Relaxed structures: Im-3m Nb(110) on R3c LiNbO3(11-20)

10 cells of Nb(110) on 2 of LiNbO3(11-20), with [1-15] along [1-100]; the film is strained by +5.0% and +1.2% in the plane and −4.4% along its normal. The learned potential PET-MAD placed the film on the substrate, for up to three pairs of terminations. DFT then relaxed up to 6 Å on each side of the interface, with the rest of the substrate held and the rest of the film rigid, and the same atoms of each slab alone.

The interface (Li32Nb82O96), relaxed in r2SCAN+rVV10:
210
Lattice="-4.7779 7.4553 0 -6.1627 -7.4553 0 0 0 43.2" pbc="T T F"
O -6.888 -0.925 6.538
O -1.418 -0.925 6.538
O -8.473 2.185 6.664
O -3.003 2.185 6.664
O -5.581 -3.343 6.771
O -4.889 4.113 6.771
Li -8.106 -3.662 7.306
Li -8.11 0.301 7.28
Li -2.639 0.301 7.28
Li -7.414 3.794 7.306
Nb -5.508 -1.526 7.451
Nb -4.816 5.929 7.451
Nb -5.24 -5.134 7.579
O -10.21 0.363 7.609
O -4.74 0.363 7.609
Nb -4.548 2.321 7.579
O -8.927 -2.017 8.3
O -3.457 -2.017 8.3
O -7.115 -4.772 8.511
O -6.423 2.683 8.511
O -6.179 -1.837 9.149
O -5.487 5.618 9.149
O -4.457 -4.657 9.204
O -3.764 2.798 9.204
O -7.661 0.341 9.335
O -2.19 0.341 9.335
Nb -8.133 -1.637 9.938
Nb -2.662 -1.637 9.938
Nb -7.544 2.082 10.018
Nb -2.074 2.082 10.018
Li -5.904 -3.63 10.097
Li -5.211 3.826 10.097
Li -5.6 -0.095 10.171
Li -0.13 -0.095 10.171
O -7.93 -3.354 10.679
O -7.237 4.102 10.679
O -6.49 -5.724 10.947
O -5.798 1.732 10.947
O -9.518 -0.951 10.987
O -4.047 -0.951 10.987
O -6.732 -0.993 11.595
O -1.261 -0.993 11.595
O -8.508 1.812 11.671
O -3.038 1.812 11.671
O -5.181 -3.381 11.925
O -4.489 4.075 11.925
Nb -5.615 -5.351 12.589
Li -8.548 -3.725 12.589
Nb -5.268 -1.624 12.589
Li -8.202 0.002 12.589
Li -2.732 0.002 12.589
Nb -4.922 2.104 12.589
Li -7.856 3.73 12.589
Nb -4.576 5.832 12.589
O -10.306 0.347 13.252
O -4.835 0.347 13.252
O -8.842 -1.937 13.491
O -3.372 -1.937 13.491
O -7.073 -4.697 13.579
O -6.381 2.758 13.579
O -4.338 -4.697 14.155
O -6.107 -1.937 14.242
O -3.646 2.758 14.155
O -5.414 5.518 14.242
O -7.571 0.347 14.481
O -2.1 0.347 14.481
Li -5.813 -3.725 15.145
Nb -8.004 -1.624 15.145
Nb -2.533 -1.624 15.145
Li -10.937 0.002 15.145
Li -5.467 0.002 15.145
Nb -7.657 2.104 15.145
Nb -2.187 2.104 15.145
Li -5.12 3.73 15.145
O -7.917 -3.381 15.809
O -7.224 4.075 15.809
O -6.453 -5.665 16.048
O -5.761 1.791 16.048
O -9.462 -0.969 16.135
O -3.992 -0.969 16.135
O -6.727 -0.969 16.711
O -1.257 -0.969 16.711
O -8.496 1.791 16.799
O -3.025 1.791 16.799
O -5.181 -3.381 17.038
O -4.489 4.075 17.038
Nb -5.615 -5.351 17.701
Li -8.548 -3.725 17.701
Nb -5.268 -1.624 17.701
Li -8.202 0.002 17.701
Li -2.732 0.002 17.701
Nb -4.922 2.104 17.701
Li -7.856 3.73 17.701
Nb -4.576 5.832 17.701
O -10.306 0.347 18.365
O -4.835 0.347 18.365
O -8.842 -1.937 18.604
O -3.372 -1.937 18.604
O -7.073 -4.697 18.691
O -6.381 2.758 18.691
O -4.338 -4.697 19.267
O -3.646 2.758 19.267
O -6.107 -1.937 19.355
O -5.414 5.518 19.355
O -7.571 0.347 19.594
O -2.1 0.347 19.594
Li -5.813 -3.725 20.257
Nb -8.004 -1.624 20.257
Nb -2.533 -1.624 20.257
Li -10.937 0.002 20.257
Li -5.467 0.002 20.257
Nb -7.657 2.104 20.257
Nb -2.187 2.104 20.257
Li -5.12 3.73 20.257
O -7.917 -3.381 20.921
O -7.224 4.075 20.921
O -6.462 -5.654 21.209
O -5.785 1.779 21.152
O -9.462 -0.973 21.253
O -3.992 -1 21.282
O -6.705 -1.04 21.843
O -1.273 -0.92 21.766
O -8.504 1.764 21.899
O -3.042 1.873 21.912
O -5.129 -3.404 22.246
O -4.557 4.077 22.18
Li -8.208 -0.04 22.665
Li -2.784 0.062 22.655
Nb -5.564 -5.367 22.833
Li -8.561 -3.702 22.76
Nb -5.007 2.148 22.814
Nb -4.627 5.865 22.801
Nb -5.205 -1.635 22.881
Li -3.088 -3.681 23.12
O -4.793 0.378 23.421
O -10.234 0.326 23.479
O -9.011 -2.015 23.798
O -6.967 -4.661 23.929
O -6.401 2.74 23.891
O -3.491 -1.858 23.951
O -1.99 0.527 24.341
O -7.378 0.105 24.382
O -5.555 5.71 24.412
O -4.265 -4.829 24.461
O -3.781 2.787 24.489
O -6.123 -1.971 24.581
Li -5.673 -3.773 25.145
Li -5.439 0.059 25.116
Li -5.352 3.926 25.078
Nb -7.974 -1.553 25.317
Li -10.659 -0.255 25.281
Nb -2.256 2.206 25.313
Nb -2.508 -0.942 25.457
Nb -7.793 1.6 25.477
O -7.878 -3.426 26.148
O -5.96 1.613 26.311
O -4.302 -0.705 26.526
O -3.74 5.625 26.529
O -6.773 4.794 26.556
O -5.85 -4.696 26.824
Nb -3.363 0.866 27.737
Nb -8.863 -0.427 27.824
Nb -6.131 0.01 27.819
Nb -6.113 3.077 27.787
Nb -3.154 3.952 27.757
Nb -5.458 6.014 27.791
Nb -6.557 -3.018 27.859
Nb -3.668 -2.208 27.94
Nb -6.881 -6.105 27.96
Nb -8.937 2.387 27.957
Nb -4.665 1.973 30.032
Nb -7.764 -1.776 30.078
Nb -4.98 -1.056 30.11
Nb -2.176 -0.317 30.056
Nb -10.286 0.439 30.143
Nb -7.444 1.205 30.101
Nb -1.912 2.689 30.079
Nb -4.397 4.927 30.092
Nb -5.231 -4.017 30.168
Nb -7.193 4.171 30.154
Nb -6.776 -5.882 32.288
Nb -6.499 -2.9 32.288
Nb -3.694 -2.154 32.288
Nb -9.026 -0.663 32.288
Nb -6.222 0.082 32.288
Nb -3.417 0.828 32.288
Nb -8.749 2.319 32.288
Nb -5.945 3.064 32.288
Nb -3.14 3.81 32.288
Nb -5.668 6.046 32.288
Nb -5.233 -4.016 34.549
Nb -7.761 -1.78 34.549
Nb -4.956 -1.034 34.549
Nb -2.152 -0.289 34.549
Nb -10.288 0.457 34.549
Nb -7.484 1.203 34.549
Nb -4.679 1.948 34.549
Nb -1.875 2.694 34.549
Nb -7.207 4.185 34.549
Nb -4.402 4.93 34.549
Nb -6.772 -5.876 36.679
Nb -6.495 -2.894 36.679
Nb -3.691 -2.148 36.679
Nb -9.023 -0.657 36.679
Nb -6.218 0.088 36.679
Nb -3.414 0.834 36.679
Nb -8.745 2.325 36.679
Nb -5.941 3.07 36.679
Nb -3.137 3.816 36.679
Nb -5.664 6.052 36.679

The strained slab of Im-3m Nb(110) alone (Nb50), relaxed in r2SCAN+rVV10:
50
Lattice="-4.7779 7.4553 0 -6.1627 -7.4553 0 0 0 22.4" pbc="T T F"
Nb -6.856 -3.249 6.863
Nb -4.052 -2.503 6.864
Nb -9.384 -1.013 6.863
Nb -6.58 -0.267 6.864
Nb -3.776 0.478 6.863
Nb -0.97 1.225 6.864
Nb -9.107 1.969 6.863
Nb -6.305 2.714 6.862
Nb -3.499 3.46 6.863
Nb -6.026 5.697 6.863
Nb -5.591 -4.369 8.994
Nb -8.119 -2.133 8.994
Nb -5.315 -1.386 8.995
Nb -2.51 -0.64 8.994
Nb -10.646 0.104 8.994
Nb -7.842 0.85 8.994
Nb -5.038 1.596 8.994
Nb -2.233 2.341 8.994
Nb -7.565 3.832 8.994
Nb -4.761 4.578 8.993
Nb -6.855 -3.252 11.202
Nb -4.05 -2.506 11.202
Nb -9.382 -1.015 11.202
Nb -6.577 -0.27 11.202
Nb -3.773 0.476 11.202
Nb -0.969 1.221 11.202
Nb -9.105 1.967 11.202
Nb -6.301 2.712 11.202
Nb -3.496 3.458 11.202
Nb -6.024 5.694 11.202
Nb -5.589 -4.368 13.463
Nb -8.116 -2.132 13.463
Nb -5.312 -1.386 13.463
Nb -2.507 -0.641 13.463
Nb -10.644 0.105 13.463
Nb -7.839 0.851 13.463
Nb -5.035 1.596 13.463
Nb -2.231 2.342 13.463
Nb -7.562 3.833 13.463
Nb -4.758 4.578 13.463
Nb -6.851 -3.246 15.593
Nb -4.046 -2.5 15.593
Nb -9.378 -1.009 15.593
Nb -6.574 -0.264 15.593
Nb -3.769 0.482 15.593
Nb -0.965 1.227 15.593
Nb -9.101 1.973 15.593
Nb -6.297 2.718 15.593
Nb -3.492 3.464 15.593
Nb -6.02 5.7 15.593

The interface (Li32Nb82O96), relaxed in r2SCAN+rVV10:
210
Lattice="-4.7779 7.4553 0 -6.1627 -7.4553 0 0 0 44.8" pbc="T T F"
O -6.999 -5.288 6.981
O -6.306 2.167 6.981
O -6.818 -1.131 7.638
O -1.348 -1.131 7.638
O -4.98 -3.399 7.867
O -4.288 4.056 7.867
Nb -5.865 -5.178 8.275
Nb -5.172 2.277 8.275
Nb -5.367 -1.574 8.516
O -10.072 0.359 8.471
O -4.601 0.359 8.471
Nb -4.675 5.881 8.516
Li -8.159 -0.143 8.607
Li -2.688 -0.143 8.607
Li -3.173 -3.646 8.727
Li -2.48 3.81 8.727
O -8.807 -1.858 9.457
O -3.337 -1.858 9.457
O -7.074 -4.636 9.588
O -6.381 2.819 9.588
O -4.299 -4.791 10.044
O -3.607 2.665 10.044
O -6.063 -1.877 10.21
O -5.37 5.578 10.21
O -7.497 0.346 10.434
O -2.027 0.346 10.434
Li -5.8 -3.806 11.058
Nb -8.019 -1.608 11.121
Nb -2.549 -1.608 11.121
Nb -7.687 2.105 11.108
Nb -2.216 2.105 11.108
Li -5.108 3.649 11.058
Li -5.571 -0.018 11.269
Li -0.101 -0.018 11.269
O -7.939 -3.37 11.76
O -7.246 4.085 11.76
O -6.432 -5.655 12.018
O -5.74 1.8 12.018
O -9.468 -0.936 12.104
O -3.998 -0.936 12.104
O -6.721 -0.958 12.682
O -1.251 -0.958 12.682
O -8.493 1.79 12.769
O -3.023 1.79 12.769
O -5.181 -3.381 13.012
O -4.489 4.075 13.012
Nb -5.615 -5.351 13.675
Li -8.548 -3.725 13.675
Nb -5.268 -1.624 13.675
Li -8.202 0.002 13.675
Li -2.732 0.002 13.675
Nb -4.922 2.104 13.675
Li -7.856 3.73 13.675
Nb -4.576 5.832 13.675
O -10.306 0.347 14.339
O -4.835 0.347 14.339
O -8.842 -1.937 14.578
O -3.372 -1.937 14.578
O -7.073 -4.697 14.665
O -6.381 2.758 14.665
O -4.338 -4.697 15.241
O -3.646 2.758 15.241
O -6.107 -1.937 15.329
O -5.414 5.518 15.329
O -7.571 0.347 15.568
O -2.1 0.347 15.568
Li -5.813 -3.725 16.231
Nb -8.004 -1.624 16.231
Nb -2.533 -1.624 16.231
Li -10.937 0.002 16.231
Li -5.467 0.002 16.231
Nb -7.657 2.104 16.231
Nb -2.187 2.104 16.231
Li -5.12 3.73 16.231
O -7.917 -3.381 16.895
O -7.224 4.075 16.895
O -6.453 -5.665 17.134
O -5.761 1.791 17.134
O -9.462 -0.969 17.221
O -3.992 -0.969 17.221
O -6.727 -0.969 17.798
O -1.257 -0.969 17.798
O -8.496 1.791 17.885
O -3.025 1.791 17.885
O -5.181 -3.381 18.124
O -4.489 4.075 18.124
Nb -5.615 -5.351 18.788
Li -8.548 -3.725 18.788
Nb -5.268 -1.624 18.788
Li -8.202 0.002 18.788
Li -2.732 0.002 18.788
Nb -4.922 2.104 18.788
Li -7.856 3.73 18.788
Nb -4.576 5.832 18.788
O -10.306 0.347 19.451
O -4.835 0.347 19.451
O -8.842 -1.937 19.69
O -3.372 -1.937 19.69
O -7.073 -4.697 19.778
O -6.381 2.758 19.778
O -4.338 -4.697 20.354
O -6.107 -1.937 20.441
O -3.646 2.758 20.354
O -5.414 5.518 20.441
O -7.571 0.347 20.68
O -2.1 0.347 20.68
Li -5.813 -3.725 21.344
Nb -8.004 -1.624 21.344
Nb -2.533 -1.624 21.344
Li -10.937 0.002 21.344
Li -5.467 0.002 21.344
Nb -7.657 2.104 21.344
Nb -2.187 2.104 21.344
Li -5.12 3.73 21.344
O -7.917 -3.381 22.007
O -7.224 4.075 22.007
O -5.774 1.79 22.247
O -6.481 -5.65 22.256
O -9.462 -0.97 22.355
O -4.006 -0.989 22.356
O -6.733 -0.954 22.901
O -1.262 -1.002 22.927
O -8.562 1.817 22.948
O -3.033 1.759 22.997
O -5.329 -3.352 23.235
O -4.456 4.066 23.22
Li -8.218 0.07 23.676
Nb -5.65 -5.336 23.927
Li -3.085 -3.67 23.922
Nb -5.224 -1.618 23.915
Nb -4.906 2.097 23.881
Nb -4.538 5.81 23.89
Li -8.53 -3.707 24.047
Li -2.714 -0.101 23.962
O -10.31 0.35 24.535
O -4.822 0.379 24.597
O -3.518 -1.922 24.906
O -6.332 2.811 24.934
O -8.93 -1.91 25.007
O -7.095 -4.818 25.077
O -4.38 -4.539 25.294
O -7.591 0.617 25.411
O -3.658 2.804 25.431
O -6.227 -1.783 25.634
O -5.422 5.495 25.557
O -2.046 0.154 25.854
Li -5.897 -3.625 26.207
Li -5.037 3.765 26.186
Li -4.826 7.287 26.188
Nb -7.911 -0.982 26.358
Li -4.919 -0.22 26.417
Nb -7.724 2.296 26.417
Nb -2.358 1.931 26.484
Nb -2.388 -1.733 26.65
O -6.639 3.745 27.387
O -7.752 -3.985 27.637
O -4.239 -1.792 27.622
O -9.593 -0.555 27.558
O -4.002 1.123 27.637
O -4.539 -4.978 27.736
Nb -3.456 -3.543 28.95
Nb -8.701 -2.248 28.905
Nb -8.463 0.809 28.902
Nb -5.687 1.541 28.913
Nb -6.22 -4.602 28.982
Nb -5.926 -1.454 28.969
Nb -3.156 -0.461 28.953
Nb -0.263 -0.01 28.979
Nb -2.909 2.392 29.068
Nb -5.493 4.643 29.059
Nb -4.975 -5.5 31.244
Nb -7.516 -3.231 31.23
Nb -4.768 -2.498 31.2
Nb -1.929 -1.732 31.23
Nb -10.032 -1.001 31.219
Nb -7.236 -0.262 31.184
Nb -4.508 0.5 31.176
Nb -1.617 1.242 31.242
Nb -6.978 2.724 31.209
Nb -4.199 3.509 31.204
Nb -6.292 -4.329 33.408
Nb -3.487 -3.584 33.408
Nb -8.819 -2.093 33.408
Nb -6.015 -1.347 33.408
Nb -3.211 -0.601 33.408
Nb -0.406 0.144 33.408
Nb -8.542 0.89 33.408
Nb -5.738 1.635 33.408
Nb -2.934 2.381 33.408
Nb -5.461 4.617 33.408
Nb -5.026 -5.445 35.669
Nb -7.554 -3.209 35.669
Nb -4.749 -2.463 35.669
Nb -1.945 -1.718 35.669
Nb -10.081 -0.972 35.669
Nb -7.277 -0.227 35.669
Nb -4.472 0.519 35.669
Nb -1.668 1.264 35.669
Nb -7 2.756 35.669
Nb -4.195 3.501 35.669
Nb -6.288 -4.323 37.799
Nb -3.484 -3.578 37.799
Nb -8.816 -2.086 37.799
Nb -6.011 -1.341 37.799
Nb -3.207 -0.595 37.799
Nb -0.402 0.15 37.799
Nb -8.539 0.896 37.799
Nb -5.734 1.641 37.799
Nb -2.93 2.387 37.799
Nb -5.457 4.623 37.799
